Relaxed structures: Cs2SnBr4I2

In Cs2SnBr4I2, a fraction x of the Br atoms was replaced by Cl. Every composition used one cell of 9 atoms with 4 of these sites, and the atoms and the lattice relaxed.

Cs2SnBr4I2 (I4/mmm), relaxed in r2SCAN+D3(BJ)-ATM+SOC (our DFT code):
{"group": "I4/mmm", "cell": {"a": 8.006, "c": 10.906}, "sites": [["Br", "8h", 0.2339, 0.2339, 0.5], ["Cs", "4d", 0, 0.5, 0.25], ["I", "4e", 0, 0, 0.2393], ["Sn", "2b", 0, 0, 0.5]]}

Cs2SnBr4I2 (I4/mmm), relaxed in LDA (CP2K):
{"group": "I4/mmm", "cell": {"a": 7.746, "c": 10.607}, "sites": [["Br", "8h", 0.2405, 0.2405, 0.5], ["Cs", "4d", 0, 0.5, 0.25], ["I", "4e", 0, 0, 0.2345], ["Sn", "2b", 0, 0, 0.5]]}

Cs2SnBr3ClI2 (Fmm2), relaxed in r2SCAN+D3(BJ)-ATM+SOC (our DFT code):
{"group": "Fmm2", "cell": {"a": 10.764, "b": 11.357, "c": 11.244}, "sites": [["Br", "4a", 0, 0, 0.2666], ["Br", "8c", 0, 0.2329, 0.5026], ["Cl", "4a", 0, 0, 0.723], ["Cs", "8b", 0.25, 0.25, 0.2508], ["I", "8d", 0.2363, 0, 0.0006], ["Sn", "4a", 0, 0, 0.5023]]}

Cs2SnBr3ClI2 (Fmm2), relaxed in LDA (CP2K):
{"group": "Fmm2", "cell": {"a": 10.444, "b": 11.023, "c": 10.857}, "sites": [["Br", "4a", 0, 0, 0.2605], ["Br", "8c", 0, 0.2388, 0.503], ["Cl", "4a", 0, 0, 0.7297], ["Cs", "8b", 0.25, 0.25, 0.2504], ["I", "8d", 0.2305, 0, 0.9998], ["Sn", "4a", 0, 0, 0.5032]]}

Cs2SnBr2Cl2I2 (Fmmm), relaxed in r2SCAN+D3(BJ)-ATM+SOC (our DFT code):
{"group": "Fmmm", "cell": {"a": 10.592, "b": 11.154, "c": 11.398}, "sites": [["Br", "8i", 0, 0, 0.2318], ["Cl", "8h", 0, 0.2228, 0], ["Cs", "8f", 0.25, 0.25, 0.25], ["I", "8g", 0.2325, 0, 0.5], ["Sn", "4a", 0, 0, 0]]}

Cs2SnBr2Cl2I2 (Fmmm), relaxed in LDA (CP2K):
{"group": "Fmmm", "cell": {"a": 10.242, "b": 10.753, "c": 11.108}, "sites": [["Br", "8i", 0, 0, 0.2367], ["Cl", "8h", 0, 0.229, 0], ["Cs", "8f", 0.25, 0.25, 0.25], ["I", "8g", 0.2254, 0, 0.5], ["Sn", "4a", 0, 0, 0]]}

Cs2SnBrCl3I2 (Fmm2), relaxed in r2SCAN+D3(BJ)-ATM+SOC (our DFT code):
{"group": "Fmm2", "cell": {"a": 10.361, "b": 11.204, "c": 11.344}, "sites": [["Br", "4a", 0, 0, 0.7697], ["Cl", "4a", 0, 0, 0.221], ["Cl", "8c", 0, 0.2215, 0.0035], ["Cs", "8b", 0.25, 0.25, 0.25], ["I", "8d", 0.227, 0, 0.5], ["Sn", "4a", 0, 0, 0.0026]]}

Cs2SnBrCl3I2 (Fmm2), relaxed in LDA (CP2K):
{"group": "Fmm2", "cell": {"a": 9.946, "b": 10.867, "c": 11.05}, "sites": [["Br", "4a", 0, 0, 0.7658], ["Cl", "4a", 0, 0, 0.2259], ["Cl", "8c", 0, 0.2265, 0.0043], ["Cs", "8b", 0.25, 0.25, 0.2496], ["I", "8d", 0.2174, 0, 0.4985], ["Sn", "4a", 0, 0, 0.0035]]}

Cs2SnCl4I2 (I4/mmm), relaxed in r2SCAN+D3(BJ)-ATM+SOC (our DFT code):
{"group": "I4/mmm", "cell": {"a": 7.963, "c": 10.109}, "sites": [["Cl", "8h", 0.2202, 0.2202, 0.5], ["Cs", "4d", 0, 0.5, 0.25], ["I", "4e", 0, 0, 0.2208], ["Sn", "2b", 0, 0, 0.5]]}

Cs2SnCl4I2 (I4/mmm), relaxed in LDA (CP2K):
{"group": "I4/mmm", "cell": {"a": 7.744, "c": 9.678}, "sites": [["Cl", "8h", 0.2245, 0.2245, 0.5], ["Cs", "4d", 0, 0.5, 0.25], ["I", "4e", 0, 0, 0.2099], ["Sn", "2b", 0, 0, 0.5]]}
